Relaxed crystal structures

Cu2NiO4 (P-1), relaxed in r2SCAN+U:
{"group": "P-1", "cell": {"a": 2.981, "b": 4.952, "c": 5.075, "alpha": 101.99, "beta": 100.92, "gamma": 91.71}, "sites": [["Cu", "1a", 0, 0, 0], ["Cu", "1g", 0, 0.5, 0.5], ["Ni", "1e", 0.5, 0.5, 0], ["O", "2i", 0.0355, 0.6921, 0.2201], ["O", "2i", 0.377, 0.7677, 0.7899]]}

CuNiO(SO4) (C2/c), relaxed in r2SCAN+U:
{"group": "C2/c", "cell": {"a": 7.38, "b": 8.095, "c": 6.801, "beta": 121.13}, "sites": [["Cu", "4a", 0, 0, 0], ["Ni", "4c", 0.25, 0.25, 0], ["S", "4e", 0, 0.4001, 0.25], ["O", "4e", 0, 0.8809, 0.25], ["O", "8f", 0.0143, 0.2956, 0.0826], ["O", "8f", 0.8131, 0.512, 0.1397]]}

NiMn2O6 (P42/mnm), relaxed in r2SCAN+U:
{"group": "P4_2/mnm", "cell": {"a": 4.343, "c": 8.61}, "sites": [["Ni", "2a", 0, 0, 0], ["Mn", "4e", 0, 0, 0.3338], ["O", "4f", 0.3029, 0.3029, 0], ["O", "8j", 0.3071, 0.3071, 0.3333]]}

CuNiO(SO4) (P-1), relaxed in r2SCAN+U:
{"group": "P-1", "cell": {"a": 5.406, "b": 5.867, "c": 6.974, "alpha": 110.82, "beta": 94.44, "gamma": 111.06}, "sites": [["Cu", "2i", 0.0895, 0.6724, 0.2183], ["Ni", "1a", 0, 0, 0], ["Ni", "1e", 0.5, 0.5, 0], ["S", "2i", 0.414, 0.8011, 0.6926], ["O", "2i", 0.1298, 0.3632, 0.0259], ["O", "2i", 0.2803, 0.0738, 0.2687], ["O", "2i", 0.2994, 0.6961, 0.4667], ["O", "2i", 0.3213, 0.0067, 0.8169], ["O", "2i", 0.3361, 0.5754, 0.7574]]}

CuNiO(SO4) (C2/m), relaxed in r2SCAN+U:
{"group": "C2/m", "cell": {"a": 9.217, "b": 6.315, "c": 7.779, "beta": 121.85}, "sites": [["Cu", "4e", 0.25, 0.25, 0], ["Ni", "4i", 0.072, 0, 0.217], ["S", "4i", 0.1226, 0.5, 0.3096], ["O", "4i", 0.1596, 0, 0.0342], ["O", "4i", 0.2504, 0.5, 0.2528], ["O", "4i", 0.1979, 0.5, 0.5289], ["O", "8j", 1.0081, 0.3102, 0.2205]]}
